Relaxed structures from a DFT study of these cases:
- bis(ethylcyclopentadienyl)ruthenium adsorbed on a full inhibitor layer of butylphosphonic acid (bound by BuPO3H2 → PC4H10O3* + ½ H2; 5.9 per nm²) on bare Mo(110)
- the reaction [C4H9O3P]H* + Ru(EtCp)2 → [C4H9O3P]Ru(EtCp)* + EtCpH (Ru(EtCp)2 = bis(ethylcyclopentadienyl)ruthenium) at a full inhibitor layer of butylphosphonic acid (bound by BuPO3H2 → PC4H10O3* + ½ H2; 5.9 per nm²) on bare Mo(110)
- the reaction Ru(EtCp)2 → C14H17Ru* + H* (by C-H scission; Ru(EtCp)2 = bis(ethylcyclopentadienyl)ruthenium) at a full inhibitor layer of butylphosphonic acid (bound by BuPO3H2 → PC4H10O3* + ½ H2; 5.9 per nm²) on bare Mo(110)
- the reaction Ru(EtCp)2 → Ru(EtCp)* + EtCp* (Ru(EtCp)2 = bis(ethylcyclopentadienyl)ruthenium) at a full inhibitor layer of butylphosphonic acid (bound by BuPO3H2 → PC4H10O3* + ½ H2; 5.9 per nm²) on bare Mo(110)
- bis(ethylcyclopentadienyl)ruthenium adsorbed on a full inhibitor layer of butylphosphonic acid (bound by BuPO3H2 → PC4H10O3* + ½ H2; 5.9 per nm²), less one molecule per cell, on bare Mo(110)
- the reaction Ru(EtCp)2 → C14H17Ru* + H* (by C-H scission; Ru(EtCp)2 = bis(ethylcyclopentadienyl)ruthenium) at a full inhibitor layer of butylphosphonic acid (bound by BuPO3H2 → PC4H10O3* + ½ H2; 5.9 per nm²), less one molecule per cell, on bare Mo(110)
- the reaction [C4H9O3P]H* + Ru(EtCp)2 → [C4H9O3P]Ru(EtCp)* + EtCpH (Ru(EtCp)2 = bis(ethylcyclopentadienyl)ruthenium) at a full inhibitor layer of butylphosphonic acid (bound by BuPO3H2 → PC4H10O3* + ½ H2; 5.9 per nm²), less one molecule per cell, on bare Mo(110)
- the reaction Ru(EtCp)2 → Ru(EtCp)* + EtCp* (Ru(EtCp)2 = bis(ethylcyclopentadienyl)ruthenium) at a full inhibitor layer of butylphosphonic acid (bound by BuPO3H2 → PC4H10O3* + ½ H2; 5.9 per nm²), less one molecule per cell, on bare Mo(110)

They can include metastable forms and reference structures, such as a clean host or a free molecule. Learned potentials proposed many of the starting structures, and made any amorphous part.

A slab (C50H108Mo88O27P9Ru), relaxed in r2SCAN+rVV10 with the first 44 atoms held:
283
Lattice="12.9631 0 0 -6.1003 11.8623 0 0 0 35" pbc="T T F"
Mo 6.482 0 6
Mo 9.15 0.539 6
Mo 11.819 1.078 6
Mo 1.525 1.618 6
Mo 4.194 2.157 6
Mo 6.863 2.696 6
Mo 9.532 3.235 6
Mo -0.762 3.774 6
Mo 1.906 4.314 6
Mo 4.575 4.853 6
Mo 7.244 5.392 6
Mo -3.05 5.931 6
Mo -0.381 6.47 6
Mo 2.288 7.01 6
Mo 4.957 7.549 6
Mo 7.625 8.088 6
Mo -2.669 8.627 6
Mo 0 9.166 6
Mo 2.669 9.706 6
Mo 5.338 10.245 6
Mo -4.957 10.784 6
Mo -2.288 11.323 6
Mo 0 0 8.223
Mo 2.669 0.539 8.223
Mo 5.338 1.078 8.223
Mo 8.007 1.618 8.223
Mo 10.676 2.157 8.223
Mo 0.381 2.696 8.223
Mo 3.05 3.235 8.223
Mo 5.719 3.774 8.223
Mo 8.388 4.314 8.223
Mo -1.906 4.853 8.223
Mo 0.763 5.392 8.223
Mo 3.431 5.931 8.223
Mo 6.1 6.47 8.223
Mo 8.769 7.01 8.223
Mo -1.525 7.549 8.223
Mo 1.144 8.088 8.223
Mo 3.813 8.627 8.223
Mo 6.482 9.166 8.223
Mo -3.813 9.706 8.223
Mo -1.144 10.245 8.223
Mo 1.525 10.784 8.223
Mo 4.194 11.323 8.223
Mo 9.526 3.234 10.45
Mo 7.245 5.38 10.444
Mo -0.398 6.466 10.437
Mo 2.285 6.99 10.441
Mo -2.673 8.621 10.448
Mo 2.669 9.721 10.434
Mo 5.351 10.252 10.44
Mo -2.293 11.342 10.429
Mo 6.488 0.003 10.454
Mo 9.146 0.533 10.484
Mo 11.82 1.085 10.451
Mo 1.53 1.624 10.453
Mo 4.203 2.166 10.467
Mo 6.86 2.692 10.465
Mo -0.763 3.769 10.455
Mo 1.909 4.315 10.482
Mo 4.57 4.855 10.46
Mo -3.047 5.931 10.475
Mo 4.965 7.548 10.453
Mo 7.629 8.098 10.45
Mo -0.003 9.16 10.452
Mo -4.96 10.783 10.478
Mo 6.089 6.482 12.55
Mo 1.115 8.067 12.514
Mo 3.849 8.641 12.493
Mo -1.133 10.246 12.508
Mo 2.68 0.593 12.621
Mo 5.326 1.059 12.632
Mo 8.035 1.553 12.597
Mo 10.689 2.178 12.619
Mo 0.383 2.657 12.646
Mo 3.023 3.303 12.607
Mo 5.737 3.786 12.627
Mo -1.948 4.903 12.582
Mo 0.73 5.408 12.597
Mo 8.763 7.017 12.58
Mo -3.804 9.718 12.598
Mo 4.205 11.313 12.612
Mo -6.064 11.826 12.577
Mo 8.394 4.253 12.651
Mo 3.445 5.944 12.703
Mo -1.512 7.56 12.746
Mo 6.47 9.144 12.734
Mo 1.525 10.736 12.712
O -1.174 9.092 14.402
O 7.85 0.169 14.511
O 3.72 7.685 14.502
O 6.195 7.713 14.541
O 1.319 9.152 14.502
O 6.746 10.513 14.482
O 3.124 4.716 14.601
O -1.843 6.274 14.609
O 10.802 2.406 14.742
O 5.289 0.916 14.846
O 2.805 1.133 14.756
O 0.339 2.367 14.799
O 5.798 3.822 14.788
O 8.319 3.771 14.77
O 0.672 5.224 14.752
O 8.678 6.788 14.762
O -3.804 9.968 14.831
O 4.143 11.424 14.837
P 0.031 9.308 15.333
H 2.64 7.202 15.398
P 4.951 7.951 15.404
H 4.689 10.186 15.395
H -0.217 11.52 15.388
P 8.974 0.056 15.55
H 1.636 0.647 15.532
H -0.454 4.702 15.536
P 1.986 5.165 15.527
H 7.617 6.14 15.486
P -2.974 6.713 15.547
P -5.086 10.453 15.519
P 4.038 1.271 15.649
H 9.663 2.06 15.571
P -0.916 2.621 15.609
H 4.716 3.299 15.575
P 7.078 4.053 15.6
H -3.035 8.875 15.57
O 4.88 9.374 15.995
O -0.061 10.708 15.984
O 1.141 0.006 16.148
O 7.092 5.519 16.112
O 2.243 6.591 16.099
O 9.137 1.453 16.205
O 4.151 2.712 16.206
O -0.96 4.076 16.16
O -2.739 8.117 16.177
H -0.319 7.293 16.55
H 4.625 5.979 16.708
H 9.584 4.717 16.787
C 0.053 8.286 16.813
H 7.278 8.49 16.761
H 2.292 9.931 16.788
H 11.61 0.669 16.898
H 6.691 2.105 16.899
H 1.548 3.231 16.855
C 4.936 7 16.936
H -2.549 11.177 16.935
C 9.925 5.719 17.045
C 7.664 9.476 17.018
C 2.667 10.921 17.038
C 11.975 1.671 17.135
C 7.025 3.118 17.135
C 1.912 4.238 17.064
H 1.104 8.14 17.057
C 3.921 0.313 17.173
H 5.979 6.916 17.237
H -1.993 5.596 17.335
H -4.263 9.301 17.326
H 3.707 10.764 17.345
H 0.051 1.537 17.445
H 2.957 4.115 17.353
H 4.955 0.179 17.5
H 8.063 3.018 17.458
H 3.104 7.766 17.839
H -1.69 9.139 17.792
H 2.096 1.136 18.01
H 10.161 2.51 17.985
H 5.17 3.889 17.962
H 0.108 5.058 17.95
H 8.103 6.459 17.966
C -0.664 8.87 18.033
H 5.876 10.268 17.954
H 0.868 11.671 17.976
C 4.147 7.59 18.107
C 1.156 4.905 18.213
C 9.155 6.317 18.222
C 6.93 10.115 18.194
C 1.927 11.55 18.212
C 3.131 0.954 18.312
C 11.19 2.304 18.285
C 6.204 3.726 18.272
H -0.167 9.792 18.342
H 8.423 0.69 18.4
H 1.582 5.893 18.404
H 4.566 8.562 18.378
H -5.61 11.104 18.391
H -1.326 3.267 18.548
H 6.612 4.707 18.533
H -3.404 7.305 18.457
H 3.564 1.93 18.552
H -1.088 6.929 18.846
H 3.796 5.68 19.028
H 10.745 0.424 19.22
H 5.833 1.831 19.213
H 8.89 4.42 19.203
C -0.668 7.881 19.188
H 6.656 8.254 19.244
H 0.846 3.058 19.269
C 4.207 6.656 19.31
H 1.75 9.683 19.28
H -3.409 10.962 19.308
C 7.058 9.253 19.446
C 11.184 1.388 19.502
C 6.225 2.815 19.495
C 1.24 4.058 19.479
C 9.26 5.421 19.451
H 0.364 7.655 19.483
C 2.079 10.71 19.476
C 3.141 0.069 19.554
H 5.254 6.469 19.573
H 2.293 3.911 19.745
H -2.645 5.289 19.71
H 8.121 9.101 19.672
H 3.143 10.634 19.732
H 12.218 1.168 19.793
H 7.266 2.643 19.793
H -1.92 11.716 19.833
H -2.486 8.613 20.102
H 2.412 7.384 20.272
H 9.392 2.189 20.418
H 4.395 3.543 20.401
H -0.559 4.826 20.416
H 7.441 6.094 20.421
C -1.456 8.38 20.386
H 5.304 10.04 20.448
H 0.243 11.382 20.404
H 1.374 0.935 20.462
C 3.461 7.2 20.518
C 1.306 11.291 20.649
C 2.409 0.703 20.729
C 10.43 1.974 20.686
C 5.439 3.366 20.675
C 0.495 4.666 20.66
C 8.502 5.967 20.653
C 6.362 9.857 20.657
H -1.019 9.288 20.809
H 7.767 0.431 20.895
H 0.917 5.634 20.941
H 3.886 8.149 20.852
H 6.811 10.814 20.931
H 2.887 1.639 21.03
H 10.884 2.913 21.015
H 5.852 4.318 21.016
H 8.889 6.944 20.953
H -1.492 7.633 21.181
H 3.485 6.506 21.361
H 10.42 1.288 21.536
H 5.447 2.673 21.52
H 0.541 4.018 21.538
H 8.577 5.297 21.513
H 6.423 9.196 21.524
H 1.382 10.675 21.547
H 2.388 0.046 21.6
H 0.804 8.237 21.854
H -3.454 9.659 22.264
H -1.469 11.1 22.347
C 0.957 8.199 22.921
H -2.732 8.247 23.027
H 8.494 8.555 23.188
C -3.485 9.025 23.153
H 2.819 9.411 23.206
H 6.806 0.471 23.345
C -1.179 11.122 23.387
H -0.744 6.928 23.642
C 2.024 8.819 23.637
C 0.135 7.515 23.867
C -0.026 11.781 23.915
Ru 0.129 9.647 24.328
C -3.218 9.822 24.422
C -1.889 10.508 24.47
H -4 10.583 24.542
C 1.858 8.517 25.023
C 0.686 7.707 25.175
H -3.3 9.165 25.293
C -0.01 11.575 25.328
C -1.155 10.792 25.666
H 2.506 8.848 25.82
H 6.835 0.084 26.015
H -0.916 7.006 26.368
C 0.173 7.089 26.438
H 0.552 6.061 26.502
H -1.442 10.475 26.658
H 0.223 8.881 27.648
C 0.558 7.844 27.703
H 1.64 7.851 27.845
H 0.113 7.381 28.584

A slab (C50H108Mo88O27P9Ru), relaxed in r2SCAN+rVV10 with the first 44 atoms held:
283
Lattice="12.9631 0 0 -6.1003 11.8623 0 0 0 35" pbc="T T F"
Mo 6.482 0 6
Mo 9.15 0.539 6
Mo 11.819 1.078 6
Mo 1.525 1.618 6
Mo 4.194 2.157 6
Mo 6.863 2.696 6
Mo 9.532 3.235 6
Mo -0.762 3.774 6
Mo 1.906 4.314 6
Mo 4.575 4.853 6
Mo 7.244 5.392 6
Mo -3.05 5.931 6
Mo -0.381 6.47 6
Mo 2.288 7.01 6
Mo 4.957 7.549 6
Mo 7.625 8.088 6
Mo -2.669 8.627 6
Mo 0 9.166 6
Mo 2.669 9.706 6
Mo 5.338 10.245 6
Mo -4.957 10.784 6
Mo -2.288 11.323 6
Mo 0 0 8.223
Mo 2.669 0.539 8.223
Mo 5.338 1.078 8.223
Mo 8.007 1.618 8.223
Mo 10.676 2.157 8.223
Mo 0.381 2.696 8.223
Mo 3.05 3.235 8.223
Mo 5.719 3.774 8.223
Mo 8.388 4.314 8.223
Mo -1.906 4.853 8.223
Mo 0.763 5.392 8.223
Mo 3.431 5.931 8.223
Mo 6.1 6.47 8.223
Mo 8.769 7.01 8.223
Mo -1.525 7.549 8.223
Mo 1.144 8.088 8.223
Mo 3.813 8.627 8.223
Mo 6.482 9.166 8.223
Mo -3.813 9.706 8.223
Mo -1.144 10.245 8.223
Mo 1.525 10.784 8.223
Mo 4.194 11.323 8.223
Mo 6.495 0.004 10.442
Mo 11.816 1.087 10.44
Mo -0.396 6.469 10.445
Mo 2.288 6.992 10.437
Mo -2.676 8.619 10.446
Mo 2.674 9.712 10.443
Mo -2.29 11.343 10.422
Mo 9.145 0.533 10.479
Mo 1.535 1.629 10.462
Mo 4.206 2.167 10.475
Mo 6.867 2.699 10.457
Mo 9.531 3.238 10.451
Mo -0.763 3.774 10.458
Mo 1.9 4.307 10.475
Mo 4.567 4.848 10.464
Mo 7.244 5.389 10.451
Mo -3.046 5.934 10.478
Mo 4.968 7.553 10.466
Mo 7.623 8.096 10.455
Mo 0.002 9.16 10.453
Mo 5.338 10.242 10.453
Mo -4.966 10.777 10.462
Mo 1.139 8.073 12.525
Mo -1.129 10.258 12.489
Mo 2.663 0.577 12.59
Mo 5.357 1.068 12.612
Mo 8.04 1.558 12.584
Mo 10.681 2.188 12.62
Mo 0.368 2.666 12.631
Mo 5.752 3.787 12.623
Mo -1.942 4.919 12.592
Mo 0.731 5.396 12.603
Mo 3.453 5.88 12.608
Mo 6.065 6.512 12.582
Mo 8.753 7.028 12.587
Mo 3.821 8.622 12.564
Mo -3.814 9.729 12.581
Mo 4.2 11.319 12.604
Mo -6.065 11.841 12.554
Mo 3.052 3.234 12.675
Mo 8.396 4.268 12.653
Mo -1.515 7.57 12.738
Mo 6.482 9.168 12.742
Mo 1.516 10.739 12.723
O -1.205 9.121 14.376
O 7.85 0.203 14.488
O 1.269 9.234 14.483
O 6.807 10.629 14.464
O 2.877 1.584 14.557
O 3.219 4.918 14.611
O -1.845 6.331 14.617
O 6.181 7.856 14.604
O 3.717 8.223 14.734
O 5.289 1.021 14.822
O 0.319 2.363 14.837
O 10.789 2.53 14.753
O 5.852 3.947 14.768
O 8.363 3.936 14.797
O 0.744 5.328 14.767
O 8.677 6.864 14.759
O -3.728 10.151 14.799
O 4.152 11.495 14.841
P -0.016 9.383 15.316
H 1.028 1.012 15.412
H 2.756 7.447 15.419
H -0.291 11.611 15.362
P 8.97 0.115 15.533
H -0.339 4.775 15.533
P 2.073 5.358 15.527
H 7.578 6.28 15.517
P -2.977 6.787 15.544
P 5.024 8.237 15.534
H -3.002 8.955 15.547
P -5.005 10.655 15.481
P 4.028 1.488 15.564
H 9.63 2.139 15.559
P -0.937 2.713 15.63
H 4.77 3.481 15.587
P 7.109 4.19 15.611
H 4.872 10.409 15.552
O 1.175 0.244 16.039
O -0.137 10.786 15.95
O 7.068 5.652 16.141
O 2.296 6.791 16.068
O 9.107 1.521 16.18
O 4.236 2.876 16.223
O -0.89 4.17 16.156
O -2.754 8.2 16.165
O 5.173 9.648 16.165
H -0.343 7.378 16.553
H 2.249 9.999 16.748
H 1.638 3.419 16.838
H 9.592 4.808 16.81
H 4.676 6.224 16.769
C 0.026 8.375 16.805
H 7.499 8.735 16.825
H -2.628 11.355 16.805
H 11.558 0.773 16.932
H 6.704 2.239 16.902
C 4.985 7.237 17.029
H 1.08 8.234 17.038
C 7.845 9.747 17.041
C 2.641 10.98 17.015
C 3.844 0.485 17.056
C 7.049 3.246 17.142
C 1.999 4.425 17.06
C 9.937 5.813 17.055
C 11.931 1.773 17.162
H -1.977 5.691 17.333
H 6.027 7.146 17.338
H -4.067 9.624 17.324
H 3.674 10.798 17.329
H 4.884 0.339 17.362
H 3.039 4.304 17.366
H 0.004 1.639 17.481
H 8.088 3.134 17.46
H -1.714 9.223 17.795
H 0.178 5.242 17.917
H 3.132 7.948 17.917
H 2.045 1.264 17.978
H 10.116 2.618 17.999
H 5.213 4.059 17.973
H 8.124 6.567 17.977
C -0.682 8.966 18.026
H 6.069 10.558 17.989
H 0.843 11.739 17.956
C 3.097 1.114 18.229
C 1.218 5.076 18.202
C 9.177 6.426 18.231
C 4.177 7.8 18.197
C 7.115 10.371 18.228
C 1.904 11.616 18.188
C 11.147 2.421 18.302
C 6.24 3.858 18.285
H -0.191 9.896 18.318
H 8.403 0.757 18.367
H 3.514 2.103 18.439
H 1.646 6.059 18.419
H -1.371 3.39 18.547
H -3.38 7.416 18.451
H 4.57 8.782 18.475
H -5.4 11.34 18.463
H 6.673 4.821 18.569
H -1.086 7.034 18.871
H 3.869 5.878 19.111
H 5.798 1.959 19.183
H 0.861 3.217 19.217
H 8.907 4.542 19.237
C -0.661 7.99 19.193
H 6.794 8.475 19.191
H 10.692 0.562 19.273
H 1.713 9.762 19.277
H -3.288 11.109 19.27
C 4.249 6.865 19.399
C 3.199 0.25 19.483
C 11.147 1.525 19.534
C 6.225 2.922 19.488
C 1.267 4.207 19.454
C 9.282 5.545 19.472
H 0.377 7.77 19.47
C 7.198 9.46 19.45
C 2.068 10.783 19.455
H 4.257 0.113 19.74
H 2.314 4.037 19.731
H -2.624 5.413 19.731
H 5.3 6.708 19.673
H -4.713 9.287 19.709
H 3.137 10.686 19.684
H 12.183 1.297 19.813
H 7.258 2.706 19.785
H -2.458 8.74 20.132
H 2.424 7.538 20.341
H 1.403 1.029 20.411
H 4.42 3.697 20.403
H -0.534 4.98 20.384
H 7.466 6.237 20.435
C -1.424 8.504 20.399
H 5.409 10.215 20.414
H 0.275 11.506 20.43
H 9.381 2.369 20.465
C 0.515 4.802 20.636
C 3.474 7.386 20.6
C 1.342 11.389 20.645
C 2.453 0.86 20.663
C 10.419 2.139 20.72
C 5.455 3.476 20.677
C 8.528 6.111 20.667
C 6.457 10.016 20.658
H -0.974 9.414 20.805
H 7.837 0.519 20.876
H 2.882 1.825 20.941
H 0.946 5.758 20.942
H 3.868 8.348 20.938
H 10.893 3.074 21.029
H 5.902 4.406 21.038
H 8.918 7.09 20.952
H 6.899 10.956 20.995
H -1.451 7.766 21.203
H 3.51 6.693 21.443
H 2.484 0.217 21.545
H 5.435 2.768 21.509
H 0.542 4.135 21.501
H 8.602 5.453 21.536
H 6.479 9.316 21.496
H 1.428 10.773 21.542
H 10.411 1.465 21.579
H 0.855 8.36 21.937
H -3.52 9.82 22.196
H -1.494 11.213 22.264
C 0.926 8.331 23.013
H -2.795 8.431 22.999
H 8.428 8.732 23.139
C -3.553 9.208 23.1
H 6.778 0.592 23.258
C -1.229 11.277 23.309
H 2.792 9.5 23.424
H -0.866 7.124 23.616
C 6.024 0.077 23.834
C 1.954 8.934 23.801
C 0.013 7.684 23.901
Ru 0.034 9.821 24.335
C -3.303 10.038 24.351
C -1.969 10.716 24.401
H -4.082 10.807 24.436
C 0.463 7.889 25.246
C 1.669 8.66 25.175
H -3.404 9.407 25.239
C -0.091 11.788 25.254
C -1.254 11.034 25.6
H 6.752 0.304 25.941
H 0.203 5.228 25.948
H 2.254 8.985 26.023
H -1.233 7.256 26.354
C -0.148 7.305 26.478
H -1.552 10.745 26.598
C 0.403 5.909 26.777
H 1.484 5.943 26.923
H 0.042 7.969 27.326
H -0.049 5.49 27.678

A slab (C46H98Mo88O24P8Ru), relaxed in r2SCAN+rVV10 with the first 44 atoms held:
265
Lattice="12.9631 0 0 -6.1003 11.8623 0 0 0 35" pbc="T T F"
Mo 6.482 0 6
Mo 9.15 0.539 6
Mo 11.819 1.078 6
Mo 1.525 1.618 6
Mo 4.194 2.157 6
Mo 6.863 2.696 6
Mo 9.532 3.235 6
Mo -0.762 3.774 6
Mo 1.906 4.314 6
Mo 4.575 4.853 6
Mo 7.244 5.392 6
Mo -3.05 5.931 6
Mo -0.381 6.47 6
Mo 2.288 7.01 6
Mo 4.957 7.549 6
Mo 7.625 8.088 6
Mo -2.669 8.627 6
Mo 0 9.166 6
Mo 2.669 9.706 6
Mo 5.338 10.245 6
Mo -4.957 10.784 6
Mo -2.288 11.323 6
Mo 0 0 8.223
Mo 2.669 0.539 8.223
Mo 5.338 1.078 8.223
Mo 8.007 1.618 8.223
Mo 10.676 2.157 8.223
Mo 0.381 2.696 8.223
Mo 3.05 3.235 8.223
Mo 5.719 3.774 8.223
Mo 8.388 4.314 8.223
Mo -1.906 4.853 8.223
Mo 0.763 5.392 8.223
Mo 3.431 5.931 8.223
Mo 6.1 6.47 8.223
Mo 8.769 7.01 8.223
Mo -1.525 7.549 8.223
Mo 1.144 8.088 8.223
Mo 3.813 8.627 8.223
Mo 6.482 9.166 8.223
Mo -3.813 9.706 8.223
Mo -1.144 10.245 8.223
Mo 1.525 10.784 8.223
Mo 4.194 11.323 8.223
Mo 1.523 1.61 10.45
Mo 4.198 2.145 10.444
Mo 4.571 4.863 10.428
Mo 7.242 5.379 10.443
Mo 2.289 7.009 10.438
Mo 4.953 7.555 10.446
Mo 7.627 8.097 10.428
Mo -2.665 8.619 10.438
Mo 5.346 10.252 10.448
Mo -2.287 11.32 10.437
Mo 6.493 0.005 10.487
Mo 9.156 0.535 10.502
Mo 11.815 1.084 10.466
Mo 6.882 2.697 10.486
Mo 9.524 3.232 10.487
Mo -0.761 3.767 10.452
Mo 1.897 4.314 10.465
Mo 9.915 5.913 10.463
Mo -0.389 6.473 10.453
Mo -0.001 9.164 10.476
Mo 2.668 9.722 10.468
Mo -4.957 10.794 10.455
Mo 5.721 3.817 12.513
Mo 8.79 6.988 12.487
Mo 2.728 0.592 12.584
Mo 5.258 1.097 12.624
Mo 0.421 2.662 12.633
Mo 2.991 3.299 12.567
Mo -1.904 4.877 12.58
Mo 0.736 5.434 12.612
Mo 3.489 5.914 12.592
Mo 6.024 6.46 12.587
Mo 1.152 8.089 12.565
Mo 3.808 8.612 12.597
Mo 6.553 9.11 12.567
Mo -3.868 9.705 12.61
Mo -1.142 10.274 12.552
Mo 4.261 11.294 12.632
Mo 8.075 1.59 12.665
Mo 10.727 2.198 12.678
Mo -1.577 7.549 12.738
Mo 6.873 11.805 12.652
Mo 8.35 4.32 12.77
Mo 1.474 10.791 12.751
O 5.471 2.454 14.36
O 8.526 5.886 14.426
O 6.404 7.844 14.413
O -1.364 8.969 14.413
O 3.264 4.784 14.513
O 7.916 0.056 14.644
O 7.944 2.981 14.611
O -1.937 6.117 14.578
O 1.145 9.131 14.579
O 0.57 2.48 14.826
O 0.841 5.433 14.849
O 3.969 8.407 14.834
O -3.891 9.942 14.783
O 4.257 11.337 14.808
O 2.543 0.616 14.92
H 1.942 1.415 14.943
O 10.986 2.415 14.882
H 6.059 4.995 14.909
O -5.874 11.601 14.867
H -0.459 11.33 15.182
P 6.571 2.987 15.294
P -0.177 9.247 15.341
P -4.497 11.215 15.347
P 9.703 6.23 15.354
H 3.038 7.43 15.444
H -3.568 8.446 15.423
P 2.225 5.341 15.494
P 5.367 8.302 15.452
H 5.366 10.442 15.524
P 3.01 11.741 15.591
P -0.69 2.661 15.672
O 6.159 4.442 15.741
H -0.209 4.749 15.655
H 9.896 1.837 15.761
O -0.401 10.698 15.943
O -3.464 7.643 16.004
O 2.618 6.738 16.064
O 5.763 9.684 16.055
O -0.696 4.101 16.275
O 9.358 1.219 16.362
H 9.643 4.152 16.428
H -0.484 7.203 16.404
H 6.676 1.024 16.52
H 2.407 9.652 16.544
H 5.106 6.236 16.57
H 12.018 0.622 16.831
C 6.518 2.063 16.814
H 1.883 3.369 16.789
C 9.676 5.179 16.803
C -0.17 8.184 16.78
H 4.353 2.122 16.89
C 5.47 7.219 16.866
C 2.272 4.366 17.005
H 6.544 7.114 17.045
C 2.795 10.586 16.952
C -0.65 1.627 17.14
H 0.877 8.066 17.073
C -4.197 11.168 17.125
H 3.342 4.25 17.21
H 7.576 5.331 17.194
H -3.131 10.907 17.171
H -2.327 5.295 17.307
H 3.827 10.376 17.255
H 0.404 1.571 17.429
H 7.371 2.344 17.432
H 1.839 0.332 17.495
C 5.202 2.199 17.579
H 8.032 9.206 17.627
C 8.506 5.446 17.747
H -2.068 8.702 17.683
H 3.712 7.894 17.929
H 0.955 11.174 17.911
H 10.492 2.389 18.041
H 5.151 3.193 18.04
H 0.517 5.185 17.954
C -1.017 8.625 17.975
C -5.008 10.23 18.009
H 6.897 10.494 17.961
H 5.01 0.147 18.147
H 8.549 6.483 18.1
C 4.765 7.687 18.137
C 1.565 5.002 18.203
C 2.01 11.075 18.166
C 11.499 2.099 18.344
H -0.7 9.62 18.306
H 2.015 5.977 18.412
H 8.46 0.211 18.452
H 5.213 8.623 18.487
C 5.09 1.118 18.647
H 8.66 3.477 18.614
H -0.998 2.99 18.778
H 4.436 5.691 18.845
H -1.199 6.647 18.788
H 10.943 0.113 18.919
H 2.979 1.411 19.041
C 8.49 4.506 18.952
C -0.872 7.636 19.126
H 1.81 9.134 19.074
H 6.025 1.088 19.219
H 1.288 3.118 19.202
C 4.856 6.628 19.232
C 11.402 0.992 19.389
H 7.491 4.518 19.393
H 5.912 6.419 19.446
H 0.191 7.529 19.373
C 2.157 10.135 19.357
C 1.629 4.131 19.452
H -3.465 10.047 19.498
C -4.536 10.275 19.457
C 3.918 1.312 19.592
H -2.437 4.824 19.643
H 3.219 10.025 19.604
H 12.413 0.683 19.685
H 2.671 4.026 19.776
H -4.64 11.296 19.842
C 9.504 4.862 20.028
H 7.714 8.288 19.958
H 4.037 2.212 20.199
H -2.721 8.059 20.171
H 3.813 0.466 20.274
H -0.255 4.812 20.281
H 3.079 7.244 20.308
C 7.648 9.312 20.341
H 9.586 1.689 20.351
H 9.325 5.873 20.403
C -1.649 8.03 20.372
H 6.589 9.582 20.369
H 0.326 10.731 20.358
H 5.376 4.109 20.467
C 4.132 7.027 20.51
C 10.604 1.391 20.621
C 0.784 4.679 20.593
C 1.391 10.623 20.58
H -1.349 9.019 20.73
H 9.44 4.179 20.876
H 1.151 5.654 20.926
H 4.572 7.929 20.945
H 1.761 11.6 20.904
H 11.067 2.239 21.133
H -1.485 7.316 21.183
H 10.534 0.566 21.333
C 6.021 3.895 21.307
H 4.175 6.237 21.264
H 6.098 1.654 21.351
H 8.02 9.308 21.369
H 1.489 9.931 21.42
H 0.785 4.007 21.454
C 6.405 2.6 21.771
H 6.575 5.938 22.047
H 2.534 1.881 22.061
C 6.657 4.865 22.143
H -3.107 11.36 22.528
H 4.504 0.41 22.7
H 2.59 4.497 22.744
C 7.27 2.756 22.901
C 3.503 0.265 23.114
H 8.895 1.417 23.138
C 2.723 1.574 23.094
C 7.423 4.163 23.123
Ru 5.314 3.644 23.342
H 7.33 0.74 23.537
H 1.737 1.411 23.547
C 3.194 4.096 23.544
C 7.943 1.641 23.637
C 3.395 2.703 23.812
H 8.013 4.621 23.902
H -2.486 11.746 24.131
C 3.927 4.858 24.504
H 3.976 5.935 24.557
C 4.261 2.616 24.951
C 8.203 1.934 25.109
H 8.873 2.786 25.233
H 4.606 1.703 25.414
C 4.589 3.941 25.375
H 8.665 1.077 25.601
H 7.268 2.168 25.621
H 5.225 4.202 26.207
